Relaxed point defects in Ba4HfScTa2O12 (R-3m)

Each is one defect in a periodic cell, named by the atoms that it adds and removes. Nearby atoms may have rearranged, and its site needn't be the most stable one. Unless it was free, the lattice is the bulk crystal's, which may come from another functional.

One O vacancy (Ba12Hf3O35Sc3Ta6), relaxed in r2SCAN:
59
Lattice="8.7536 5.0539 0 0 -10.1078 0 -2.9179 -1.6846 -9.5349" pbc="T T T"
Hf -0.008 -6.733 -9.527
O 4.34 -5.878 -8.355
O -0.004 -8.456 -8.326
O -1.481 -5.881 -8.308
O 1.48 -5.874 -8.324
Ba 0 -3.368 -8.316
O 2.916 -3.397 -8.332
Ba 5.837 -3.369 -8.312
O -1.432 -0.828 -8.336
O 1.433 -0.824 -8.338
O 4.406 -0.827 -8.333
Ba 2.917 1.685 -8.313
O 5.836 1.654 -8.335
Ta 2.926 -5.059 -7.138
Ta 0 0 -7.131
Ta 5.836 0.001 -7.127
O -1.415 -9.287 -6.011
O 2.924 -6.691 -6.01
O -1.503 -4.226 -5.994
O 1.507 -4.235 -6.001
O 4.342 -4.238 -6.011
O -0.002 -1.641 -6.001
O 5.832 -1.637 -6.001
O 1.421 0.818 -6.006
O 4.413 0.816 -6.012
Ba 0.001 -6.745 -5.928
Ba 2.925 -1.683 -5.931
Ba 5.84 3.367 -5.943
Sc 0.024 -3.382 -4.791
Sc 5.841 -3.369 -4.775
Sc 2.922 1.681 -4.774
Ba 2.915 -5.051 -3.61
Ba 0.008 -0.001 -3.609
Ba 5.841 -0.004 -3.607
O 1.439 -7.533 -3.531
O -0.008 -5.09 -3.53
O 5.864 -5.135 -3.547
O 1.487 -2.501 -3.531
O 4.326 -2.533 -3.53
O 7.343 -2.509 -3.536
O 2.927 -0.051 -3.536
O 4.46 2.544 -3.547
Ta 0.005 -6.737 -2.409
Ta 5.827 -6.732 -2.411
Ta 2.919 -1.689 -2.41
O 0.008 -8.392 -1.212
O 1.43 -5.909 -1.201
O 4.402 -5.911 -1.17
Ba -0.006 -3.365 -1.231
Ba 5.838 -3.367 -1.228
O 2.916 -3.337 -1.201
O 1.496 -0.854 -1.205
O 4.353 -0.863 -1.209
O 7.322 -0.868 -1.203
Ba 2.918 1.683 -1.226
O 5.849 1.713 -1.225
O 7.279 4.186 -1.228
Hf 0.003 -0.003 -0.009
Hf 5.84 0 -0.006
